Relaxed structures from a DFT study of Au on Al's site paired with one Al vacancy in AuAl (P21/m)

They can include metastable forms and reference structures, such as a clean host or a free molecule. Learned potentials proposed many of the starting structures, and made any amorphous part.

A periodic cell (Al46Au49), relaxed in r2SCAN:
95
Lattice="12.6613 0 0.0009 0.4934 0 -12.6877 6.084 10.2602 6.3443" pbc="T T T"
Al 13.589 0.848 -11.569
Al 7.268 0.856 -11.547
Al 3.917 2.573 -10.691
Al 10.265 2.565 -10.618
Au 5.518 0.881 -9.57
Au 11.846 0.857 -9.524
Au 7.896 2.583 -9.486
Au 14.208 2.562 -9.538
Au 5.515 4.238 -9.509
Au 11.84 4.292 -9.532
Al 3.143 0.866 -8.412
Al 9.473 0.86 -8.382
Al 3.145 4.272 -8.416
Al 9.478 4.275 -8.341
Al 12.391 2.594 -7.495
Al 6.131 5.998 -7.477
Al 12.466 6.008 -7.507
Al 6.172 2.477 -7.402
Au 2.126 2.6 -6.578
Au 8.561 2.519 -6.457
Au 8.536 5.997 -6.455
Au 14.875 5.953 -6.47
Au 8.533 9.41 -6.493
Au 14.872 9.383 -6.42
Au 4.598 0.804 -6.32
Au 4.657 4.275 -6.274
Au 10.944 0.844 -6.211
Au 10.954 4.335 -6.189
Au 10.944 7.697 -6.23
Au 17.274 7.679 -6.18
Al 13.364 0.906 -5.204
Al 7.037 4.203 -5.209
Al 13.377 4.246 -5.169
Al 7.035 7.711 -5.2
Al 13.357 7.653 -5.198
Al 9.981 2.543 -4.295
Al 16.345 5.897 -4.309
Al 9.998 6.052 -4.295
Al 10.008 9.425 -4.325
Al 16.351 9.401 -4.27
Au 3.642 2.468 -4.223
Au 11.527 0.779 -3.193
Au 7.659 2.608 -3.161
Au 11.536 4.327 -3.207
Au 5.258 7.669 -3.197
Au 11.614 7.733 -3.173
Au 7.637 9.418 -3.155
Au 13.983 9.392 -3.17
Au 5.46 0.736 -3.105
Au 13.751 2.548 -3.079
Au 5.38 4.368 -3.1
Au 7.686 6.049 -3.147
Au 13.977 5.957 -3.125
Al 2.929 4.157 -2.164
Al 9.138 0.825 -2.057
Al 2.947 0.961 -2.122
Al 9.22 4.293 -2.028
Al 9.259 7.742 -2.031
Al 15.562 7.679 -2.014
Al 5.937 2.53 -1.164
Al 12.134 2.568 -1.101
Al 5.899 6.011 -1.121
Al 12.191 6.006 -1.125
Al 5.858 9.381 -1.137
Al 12.272 9.466 -1.115
Au 1.934 2.584 -0.154
Au 14.644 9.453 -0.151
Au 8.304 2.563 -0.075
Au 14.629 5.936 -0.148
Au 8.298 5.995 -0.112
Au 8.261 9.406 -0.122
Au 10.673 0.828 0.103
Au 4.356 0.859 0.067
Au 4.374 4.242 0.051
Au 10.677 4.296 0.144
Au 17.032 7.664 0.15
Au 10.713 7.752 0.134
Al 6.762 4.277 1.141
Al 13.096 4.289 1.142
Al 13.158 7.75 1.097
Al 6.806 7.699 1.169
Al 16.103 5.938 2.021
Al 16.03 9.376 2.025
Al 9.788 9.546 2.02
Al 9.748 6.005 2.053
Au 5.025 7.694 3.131
Au 11.332 7.729 3.111
Au 7.394 5.977 3.212
Au 13.73 5.999 3.173
Au 13.764 9.274 3.198
Au 7.414 9.463 3.202
Al 15.365 7.649 4.329
Al 8.991 7.721 4.274
Al 5.619 9.38 5.201
Al 11.994 9.381 5.222

A periodic cell (Al46Au49), relaxed in r2SCAN:
95
Lattice="12.6613 0 0.0009 0.4934 0 -12.6877 6.084 10.2602 6.3443" pbc="T T T"
Al 13.576 0.781 -11.569
Al 7.279 0.825 -11.52
Al 3.969 2.573 -10.667
Al 10.262 2.566 -10.592
Au 14.212 2.538 -9.604
Au 11.833 0.829 -9.549
Au 5.526 0.856 -9.518
Au 5.516 4.27 -9.502
Au 11.843 4.288 -9.541
Au 7.895 2.566 -9.444
Al 3.097 4.289 -8.467
Al 3.168 0.817 -8.428
Al 9.48 0.847 -8.364
Al 9.485 4.287 -8.352
Al 12.376 2.562 -7.542
Al 12.474 5.974 -7.489
Al 6.213 6.128 -7.518
Al 6.126 2.538 -7.429
Au 2.119 2.512 -6.72
Au 14.878 5.97 -6.48
Au 8.538 9.438 -6.53
Au 8.535 2.582 -6.404
Au 4.708 4.425 -6.444
Au 8.569 6.002 -6.449
Au 14.862 9.367 -6.448
Au 4.635 0.809 -6.229
Au 10.943 0.836 -6.206
Au 10.967 4.286 -6.19
Au 10.954 7.689 -6.242
Au 17.272 7.662 -6.167
Al 7.011 0.838 -5.17
Al 13.376 0.933 -5.18
Al 13.441 4.17 -5.172
Al 6.981 4.319 -5.171
Al 13.374 7.647 -5.17
Al 7.05 7.721 -5.205
Au 3.52 2.949 -4.441
Al 9.988 9.467 -4.378
Al 10.063 2.554 -4.278
Al 10.012 6.043 -4.288
Al 16.328 9.351 -4.265
Al 16.291 5.698 -4.239
Au 11.548 0.762 -3.192
Au 7.725 2.555 -3.159
Au 11.576 4.33 -3.207
Au 13.953 5.902 -3.166
Au 5.227 7.578 -3.218
Au 11.57 7.776 -3.21
Au 7.621 9.387 -3.175
Au 5.351 0.885 -3.098
Au 7.689 6.041 -3.129
Au 13.981 9.382 -3.131
Au 13.796 2.501 -3.042
Au 5.438 4.309 -2.972
Al 15.543 7.574 -2.084
Al 9.225 0.814 -2.023
Al 3.485 2.423 -2.01
Al 9.241 4.298 -2.028
Al 9.247 7.753 -2.007
Al 12.197 5.998 -1.169
Al 5.894 9.406 -1.16
Al 6.057 2.537 -1.077
Al 12.155 2.565 -1.087
Al 5.882 6.023 -1.075
Al 12.215 9.38 -1.131
Au 14.615 5.951 -0.187
Au 8.279 6.011 -0.087
Au 14.616 9.398 -0.131
Au 8.303 9.457 -0.095
Au 4.355 0.883 0.047
Au 1.886 2.557 -0.034
Au 8.341 2.566 -0.044
Au 4.336 4.214 -0.017
Au 10.672 0.812 0.141
Au 10.672 4.313 0.143
Au 17.016 7.723 0.097
Au 10.694 7.714 0.164
Al 13.089 4.335 1.127
Al 13.121 7.679 1.119
Al 6.752 4.28 1.17
Al 6.797 7.758 1.161
Al 16.09 5.905 1.943
Al 16.057 9.353 2.034
Al 9.761 6.014 2.076
Al 9.735 9.592 2.148
Au 13.708 6.017 3.15
Au 5 7.638 3.098
Au 11.329 7.749 3.141
Au 7.413 5.994 3.179
Au 13.742 9.349 3.209
Au 7.398 9.507 3.19
Al 15.351 7.647 4.313
Al 8.965 7.787 4.274
Al 5.618 9.368 5.182
Al 11.959 9.394 5.217

A periodic cell (Al46Au49), relaxed in r2SCAN:
95
Lattice="12.6613 0 0.0009 0.4934 0 -12.6877 6.084 10.2602 6.3443" pbc="T T T"
Al 7.199 0.97 -11.636
Al 0.956 0.819 -11.546
Al 3.892 2.549 -10.637
Al 10.303 2.571 -10.581
Au 5.514 0.844 -9.551
Au 11.848 0.84 -9.509
Au 7.883 2.579 -9.536
Au 14.196 2.55 -9.487
Au 5.499 4.255 -9.508
Au 11.845 4.303 -9.509
Al 3.133 0.858 -8.379
Al 9.461 0.86 -8.389
Al 3.113 4.274 -8.398
Al 9.455 4.266 -8.338
Al 12.45 2.597 -7.466
Al 6.129 5.994 -7.497
Al 12.457 6.032 -7.479
Al 6.172 2.462 -7.441
Au 8.548 2.494 -6.469
Au 8.552 6.016 -6.466
Au 14.867 6.017 -6.469
Au 8.481 9.309 -6.468
Au 2.185 2.603 -6.445
Au 14.848 9.468 -6.42
Au 4.621 4.25 -6.28
Au 10.963 7.76 -6.257
Au 4.545 0.865 -6.25
Au 10.959 0.863 -6.233
Au 10.961 4.317 -6.204
Au 17.254 7.69 -6.206
Al 7.053 4.223 -5.276
Al 13.368 0.858 -5.21
Al 13.376 4.312 -5.182
Al 6.993 7.657 -5.172
Al 13.344 7.721 -5.205
Al 10.018 2.541 -4.328
Al 3.746 2.554 -4.318
Al 10.03 6.011 -4.305
Al 16.31 5.987 -4.311
Al 9.969 9.357 -4.263
Al 16.35 9.394 -4.274
Au 5.299 0.803 -3.308
Au 7.682 2.577 -3.292
Au 5.28 4.329 -3.285
Au 11.612 0.853 -3.181
Au 11.604 4.26 -3.193
Au 7.669 5.955 -3.163
Au 5.257 7.665 -3.166
Au 11.611 7.708 -3.158
Au 13.969 9.409 -3.188
Au 14.029 2.559 -3.131
Au 13.987 5.956 -3.116
Au 7.628 9.394 -3.122
Al 9.18 0.888 -2.064
Al 9.233 4.21 -2.052
Al 2.991 0.871 -2.023
Al 2.991 4.262 -2.028
Al 9.219 7.662 -2.032
Al 15.534 7.717 -2.007
Al 5.867 5.855 -1.167
Au 5.876 2.527 -1.11
Al 12.205 2.563 -1.136
Al 12.206 6.019 -1.135
Al 5.851 9.36 -1.116
Al 12.258 9.511 -1.077
Au 1.933 2.579 -0.108
Au 8.27 5.905 -0.111
Au 14.578 6.027 -0.107
Au 8.26 9.365 -0.125
Au 14.645 9.476 -0.133
Au 8.479 2.558 -0.047
Au 10.735 0.798 0.101
Au 10.734 4.321 0.122
Au 17.048 7.615 0.129
Au 10.692 7.725 0.104
Au 4.218 0.72 0.227
Au 4.239 4.369 0.253
Al 6.707 4.15 1.056
Al 6.798 7.647 1.146
Al 13.119 7.808 1.116
Al 13.117 4.302 1.173
Al 9.762 5.998 2.041
Al 9.761 9.42 2.007
Al 16.07 9.431 2.018
Al 16.065 6.017 2.094
Au 5.026 7.731 3.131
Au 11.347 7.723 3.14
Au 7.386 5.954 3.167
Au 13.722 6.032 3.208
Au 13.739 9.402 3.156
Au 7.426 9.457 3.204
Al 8.975 7.684 4.261
Al 15.318 7.752 4.321
Al 5.628 9.362 5.192
Al 11.978 9.542 5.153

A periodic cell (Al46Au49), relaxed in r2SCAN:
95
Lattice="12.6613 0 0.0009 0.4934 0 -12.6877 6.084 10.2602 6.3443" pbc="T T T"
Al 13.592 0.848 -11.557
Al 7.18 0.907 -11.621
Al 3.886 2.578 -10.659
Al 10.306 2.535 -10.597
Au 7.888 2.548 -9.571
Au 5.491 0.853 -9.539
Au 11.864 0.871 -9.463
Au 14.207 2.56 -9.492
Au 5.496 4.288 -9.529
Au 11.841 4.288 -9.511
Al 3.129 0.86 -8.389
Al 9.461 0.857 -8.353
Al 3.103 4.295 -8.389
Al 9.466 4.255 -8.38
Al 6.145 2.574 -7.534
Al 12.493 2.599 -7.453
Al 6.08 6.024 -7.504
Al 12.397 6.065 -7.457
Au 8.547 2.562 -6.463
Au 8.52 5.983 -6.5
Au 14.839 6.067 -6.483
Au 8.469 9.351 -6.489
Au 2.23 2.567 -6.439
Au 4.617 0.876 -6.269
Au 4.587 4.27 -6.266
Au 14.89 9.394 -6.266
Au 10.968 0.885 -6.219
Au 10.94 4.246 -6.204
Au 10.899 7.746 -6.194
Au 17.264 7.738 -6.196
Al 6.994 4.315 -5.289
Al 0.739 0.862 -5.188
Al 7.013 0.867 -5.246
Al 13.39 4.3 -5.223
Al 7.013 7.662 -5.186
Al 13.262 7.73 -5.219
Al 3.752 2.56 -4.29
Al 10.018 5.974 -4.336
Al 16.298 6.027 -4.334
Al 9.947 9.351 -4.263
Al 10.021 2.474 -4.224
Al 16.42 9.425 -4.223
Au 5.312 0.792 -3.254
Au 7.687 2.725 -3.293
Au 5.247 4.375 -3.279
Au 11.704 0.859 -3.207
Au 11.643 4.254 -3.235
Au 7.673 5.926 -3.159
Au 13.981 5.983 -3.163
Au 5.278 7.654 -3.154
Au 11.584 7.688 -3.161
Au 13.977 9.422 -3.18
Au 14.073 2.567 -3.118
Au 7.615 9.414 -3.134
Al 9.171 7.664 -2.052
Al 3.028 0.844 -2.011
Al 9.322 4.227 -2.044
Al 2.987 4.296 -2.026
Al 15.553 7.715 -2.031
Al 7.5 0.757 -1.651
Al 12.158 2.554 -1.181
Al 5.861 5.88 -1.155
Al 12.196 5.956 -1.179
Al 12.218 9.409 -1.164
Au 5.77 2.567 -1.051
Al 5.887 9.379 -1.089
Au 14.578 6.023 -0.156
Au 1.904 2.605 -0.135
Au 8.473 2.619 -0.059
Au 8.256 5.893 -0.121
Au 8.305 9.399 -0.095
Au 14.639 9.39 -0.084
Au 10.719 0.83 0.067
Au 10.655 7.673 0.06
Au 17.046 7.657 0.137
Au 10.742 4.31 0.161
Au 4.198 0.715 0.287
Au 4.213 4.428 0.27
Al 6.691 4.184 1.085
Al 13.027 7.625 1.061
Al 6.803 7.659 1.138
Al 13.132 4.323 1.186
Al 9.732 5.979 2.038
Al 9.825 9.374 2.033
Al 16.034 6.061 2.109
Al 16.124 9.488 2.098
Au 13.72 9.255 2.956
Au 11.331 7.635 3.142
Au 5.042 7.725 3.138
Au 7.398 5.988 3.198
Au 13.724 6.056 3.247
Au 7.47 9.411 3.195
Al 9.038 7.691 4.3
Al 15.316 7.854 4.34
Al 18.266 9.419 5.155
